Relaxed structures: I-42m Cu2HgGeS4(001) on Pnma Sb2Se3(100)

3 cells of Cu2HgGeS4(001) on 2 of Sb2Se3(100), with [1-10] along [010]; the film is strained by +2.8% and −0.1% in the plane and −1.8% along its normal. The learned potential PET-MAD placed the film on the substrate, for up to three pairs of terminations. DFT then relaxed up to 6 Å on each side of the interface, with the rest of the substrate held and the rest of the film rigid, and the same atoms of each slab alone.

The interface (30 Cu, 15 Ge, 15 Hg, 60 S, 32 Sb and 48 Se atoms), relaxed in r2SCAN+rVV10:
200
Lattice="-7.983 0 0 -3.9915 -11.6356 0 0 0 64" pbc="T T F"
Se -10.981 -9.415 7.481
Se -6.989 -9.415 7.481
Se -8.986 -6.355 8.299
Se -4.995 -6.355 8.299
Sb -8.989 -11.11 8.354
Sb -4.997 -11.11 8.354
Sb -6.991 -7.593 9.543
Sb -3 -7.593 9.543
Se -6.986 -1.552 9.477
Se -2.994 -1.552 9.477
Sb -8.986 -3.757 10.46
Sb -4.995 -3.757 10.46
Se -8.983 -10.143 10.732
Se -4.991 -10.143 10.732
Se -6.989 -5.22 11.563
Se -2.998 -5.22 11.563
Sb -6.99 -0.424 11.806
Sb -2.999 -0.424 11.806
Se -4.989 -2.251 12.631
Se -0.998 -2.251 12.631
Se -6.985 -8.068 13.585
Se -2.994 -8.068 13.585
Sb -8.981 -6.258 14.365
Sb -4.989 -6.258 14.365
Se -8.981 -11.002 14.577
Se -4.989 -11.002 14.577
Se -6.985 -4.331 15.466
Se -2.994 -4.331 15.466
Sb -10.977 -9.64 15.747
Sb -6.985 -9.64 15.747
Sb -4.989 -1.996 16.466
Sb -0.998 -1.996 16.466
Se -8.981 -7.304 16.747
Se -4.989 -7.304 16.747
Se -6.985 -0.633 17.636
Se -2.994 -0.633 17.636
Sb -6.985 -5.378 17.848
Sb -2.994 -5.378 17.848
Se -8.981 -3.567 18.628
Se -4.989 -3.567 18.628
Se -10.977 -9.385 19.582
Se -6.985 -9.385 19.582
Sb -8.981 -11.196 20.361
Sb -4.989 -11.196 20.361
Se -8.981 -6.451 20.573
Se -4.989 -6.451 20.573
Se -6.985 -1.487 21.463
Se -2.994 -1.487 21.463
Sb -6.985 -7.814 21.743
Sb -2.994 -7.814 21.743
Sb -8.981 -3.822 22.463
Sb -4.989 -3.822 22.463
Se -8.981 -10.149 22.743
Se -4.989 -10.149 22.743
Se -6.985 -5.184 23.633
Se -2.994 -5.184 23.633
Sb -6.985 -0.44 23.845
Sb -2.994 -0.44 23.845
Se -4.989 -2.251 24.624
Se -0.998 -2.251 24.624
Se -6.983 -8.069 25.548
Se -2.999 -8.082 25.571
Sb -9 -6.216 26.362
Sb -4.972 -6.237 26.354
Se -8.978 -11.061 26.64
Se -4.991 -11.048 26.625
Se -6.996 -4.285 27.416
Se -2.985 -4.344 27.465
Sb -10.976 -9.639 27.734
Sb -6.983 -9.579 27.706
Se -8.984 -7.359 28.695
Se -4.992 -7.336 28.713
Sb -0.976 -1.853 28.682
Sb -5.002 -1.849 28.707
Sb -6.99 -5.399 29.749
Sb -2.987 -5.394 29.837
Se -6.985 -0.532 29.867
Se -2.989 -0.46 29.886
Se -5.013 -3.701 30.716
Se -8.963 -3.613 30.728
Cu -2.99 -0.191 32.344
Cu -7.073 -3.859 32.542
Cu -3.027 -7.846 32.92
S -11.303 -9.939 32.982
S -6.768 -9.745 32.968
S -7.218 -5.98 33.091
S -2.743 -5.756 33.114
S -3.246 -2.196 33.187
S -6.746 -1.805 33.203
Hg -9.004 -9.823 34.257
Hg -5.013 -5.885 34.447
Hg -1.014 -2.023 34.414
Ge -5.056 -9.823 34.451
Ge -8.955 -5.896 34.532
Ge -4.993 -2.004 34.577
S -5.016 -11.533 35.9
S -5.017 -8.05 35.858
S -8.995 -7.707 35.853
S -8.979 -4.15 35.924
S -5.005 -3.793 35.934
S -4.991 -0.206 35.909
Cu -7.009 -7.853 37.013
Cu -3.011 -7.848 37.007
Cu -2.996 -3.968 37.037
Cu -7.001 -0.088 37.022
Cu -3.006 -0.086 37.039
Cu -6.997 -3.962 37.051
S -10.787 -9.787 38.229
S -7.202 -9.782 38.235
S -6.796 -5.909 38.229
S -3.211 -5.903 38.235
S -7.202 -2.025 38.235
S -2.804 -2.03 38.229
Ge -8.996 -9.787 39.607
Hg -5 -9.789 39.6
Hg -8.991 -5.911 39.6
Ge -5.005 -5.909 39.607
Hg -5 -2.032 39.6
Ge -1.013 -2.03 39.607
S -8.999 -11.534 41.022
S -8.995 -8.041 41.023
S -5.007 -7.655 41.022
S -5.003 -4.162 41.023
S -8.999 -3.777 41.022
S -1.012 -0.284 41.023
Cu -7.003 -7.842 42.163
Cu -3.011 -7.848 42.159
Cu -7.002 -3.97 42.159
Cu -3.012 -3.964 42.163
Cu -7.003 -0.085 42.163
Cu -3.011 -0.091 42.159
S -11.194 -9.782 43.363
S -6.796 -9.787 43.356
S -7.202 -5.903 43.363
S -2.804 -5.909 43.356
S -6.796 -2.03 43.356
S -3.211 -2.025 43.363
Hg -8.991 -9.789 44.727
Ge -5.005 -9.787 44.734
Ge -8.996 -5.909 44.734
Hg -5 -5.911 44.727
Ge -5.005 -2.03 44.734
Hg -1.008 -2.032 44.727
S -5.007 -11.534 46.149
S -8.999 -7.655 46.149
S -5.007 -3.777 46.149
S -5.003 -8.041 46.151
S -8.995 -4.162 46.151
S -5.003 -0.284 46.151
Cu -7.002 -7.848 47.286
Cu -3.012 -7.842 47.291
Cu -7.003 -3.964 47.291
Cu -3.011 -3.97 47.286
Cu -7.002 -0.091 47.286
Cu -3.012 -0.085 47.291
S -10.787 -9.787 48.483
S -7.202 -9.782 48.49
S -6.796 -5.909 48.483
S -3.211 -5.903 48.49
S -7.202 -2.025 48.49
S -2.804 -2.03 48.483
Ge -8.996 -9.787 49.861
Hg -5 -9.789 49.855
Hg -8.991 -5.911 49.855
Ge -5.005 -5.909 49.861
Hg -5 -2.032 49.855
Ge -1.013 -2.03 49.861
S -8.999 -11.534 51.277
S -8.995 -8.041 51.278
S -5.007 -7.655 51.277
S -5.003 -4.162 51.278
S -8.999 -3.777 51.277
S -1.012 -0.284 51.278
Cu -3.012 -7.852 52.406
Cu -7.003 -7.845 52.414
Cu -7.003 -3.973 52.406
Cu -3.012 -3.966 52.414
Cu -7.003 -0.088 52.414
Cu -3.012 -0.095 52.406
S -11.185 -9.784 53.598
S -6.804 -9.789 53.589
S -7.193 -5.905 53.598
S -2.813 -5.911 53.589
S -6.804 -2.032 53.589
S -3.202 -2.027 53.598
Hg -8.991 -9.789 55.047
Ge -5.007 -9.788 54.962
Ge -8.998 -5.91 54.962
Hg -4.999 -5.911 55.047
Ge -5.007 -2.031 54.962
Hg -1.008 -2.032 55.047
S -4.893 -11.499 56.415
S -5.127 -8.078 56.413
S -8.884 -7.621 56.415
S -9.119 -4.199 56.413
S -4.893 -3.742 56.415
S -5.127 -0.321 56.413
Cu -3.016 -7.84 56.526
Cu -7.007 -3.962 56.526
Cu -3.016 -0.083 56.526

The strained slab of I-42m Cu2HgGeS4(001) alone (30 Cu, 15 Ge, 15 Hg and 60 S atoms), relaxed in r2SCAN+rVV10:
120
Lattice="-7.983 0 0 -3.9915 -11.6356 0 0 0 38.4" pbc="T T F"
Cu -3.019 -7.843 7.409
Cu -7.01 -3.965 7.409
Cu -3.019 -0.086 7.409
S -11.263 -9.942 7.52
S -6.734 -9.626 7.52
S -7.271 -6.064 7.52
S -2.742 -5.748 7.52
S -3.28 -2.185 7.52
S -6.734 -1.869 7.521
Hg -8.998 -9.796 8.813
Hg -5.007 -5.917 8.813
Hg -1.016 -2.039 8.813
Ge -5.007 -9.791 8.969
Ge -8.998 -5.913 8.969
Ge -5.007 -2.034 8.969
S -5.011 -11.564 10.352
S -5.004 -8.021 10.356
S -9.002 -7.685 10.352
S -8.996 -4.142 10.356
S -5.011 -3.807 10.352
S -5.004 -0.264 10.356
Cu -7.004 -7.855 11.479
Cu -3.011 -7.851 11.482
Cu -7.002 -3.972 11.482
Cu -3.012 -3.976 11.479
Cu -7.004 -0.098 11.479
Cu -3.011 -0.093 11.482
S -10.791 -9.795 12.68
S -7.206 -9.79 12.686
S -6.8 -5.916 12.68
S -3.214 -5.911 12.686
S -7.206 -2.033 12.686
S -2.808 -2.038 12.68
Ge -9 -9.795 14.057
Hg -5.003 -9.797 14.051
Hg -8.995 -5.918 14.051
Ge -5.009 -5.916 14.057
Hg -5.003 -2.04 14.051
Ge -1.017 -2.038 14.057
S -9.003 -11.541 15.473
S -8.999 -8.048 15.474
S -5.011 -7.663 15.473
S -5.007 -4.17 15.474
S -9.003 -3.784 15.473
S -1.016 -0.291 15.474
Cu -3.015 -7.856 16.61
Cu -7.007 -7.85 16.614
Cu -7.006 -3.978 16.61
Cu -3.015 -3.971 16.614
Cu -7.007 -0.093 16.614
Cu -3.015 -0.099 16.61
S -11.197 -9.79 17.814
S -6.8 -9.795 17.807
S -7.206 -5.911 17.814
S -2.808 -5.916 17.807
S -6.8 -2.038 17.807
S -3.214 -2.033 17.814
Hg -8.995 -9.797 19.178
Ge -5.009 -9.795 19.185
Ge -9 -5.916 19.185
Hg -5.003 -5.918 19.178
Ge -5.008 -2.038 19.185
Hg -1.012 -2.04 19.178
S -5.011 -11.541 20.6
S -5.007 -8.048 20.602
S -9.003 -7.663 20.6
S -8.999 -4.17 20.602
S -5.011 -3.784 20.6
S -5.007 -0.291 20.602
Cu -7.006 -7.856 21.737
Cu -3.015 -7.85 21.742
Cu -7.007 -3.971 21.742
Cu -3.015 -3.978 21.737
Cu -7.006 -0.099 21.737
Cu -3.015 -0.093 21.742
S -10.791 -9.795 22.934
S -7.206 -9.79 22.941
S -6.8 -5.916 22.934
S -3.214 -5.911 22.941
S -7.206 -2.033 22.941
S -2.808 -2.038 22.934
Ge -9 -9.795 24.312
Hg -5.003 -9.797 24.305
Hg -8.995 -5.918 24.305
Ge -5.009 -5.916 24.312
Hg -5.003 -2.04 24.305
Ge -1.017 -2.038 24.312
S -9.003 -11.541 25.728
S -8.999 -8.048 25.729
S -5.011 -7.663 25.728
S -5.007 -4.17 25.729
S -9.003 -3.784 25.728
S -1.016 -0.291 25.729
Cu -7.007 -7.852 26.865
Cu -3.016 -7.859 26.857
Cu -7.007 -3.981 26.857
Cu -3.015 -3.974 26.865
Cu -7.007 -0.095 26.865
Cu -3.016 -0.102 26.857
S -11.188 -9.791 28.049
S -6.808 -9.797 28.04
S -7.197 -5.913 28.049
S -2.817 -5.918 28.04
S -6.808 -2.04 28.04
S -3.205 -2.034 28.049
Ge -5.011 -9.796 29.413
Ge -9.002 -5.918 29.413
Ge -5.011 -2.039 29.413
Hg -8.995 -9.797 29.497
Hg -5.003 -5.918 29.497
Hg -1.012 -2.04 29.497
S -4.897 -11.507 30.866
S -5.131 -8.085 30.864
S -8.888 -7.628 30.866
S -9.123 -4.207 30.864
S -4.897 -3.75 30.866
S -5.131 -0.328 30.864
Cu -3.02 -7.848 30.977
Cu -7.011 -3.969 30.977
Cu -3.02 -0.091 30.977
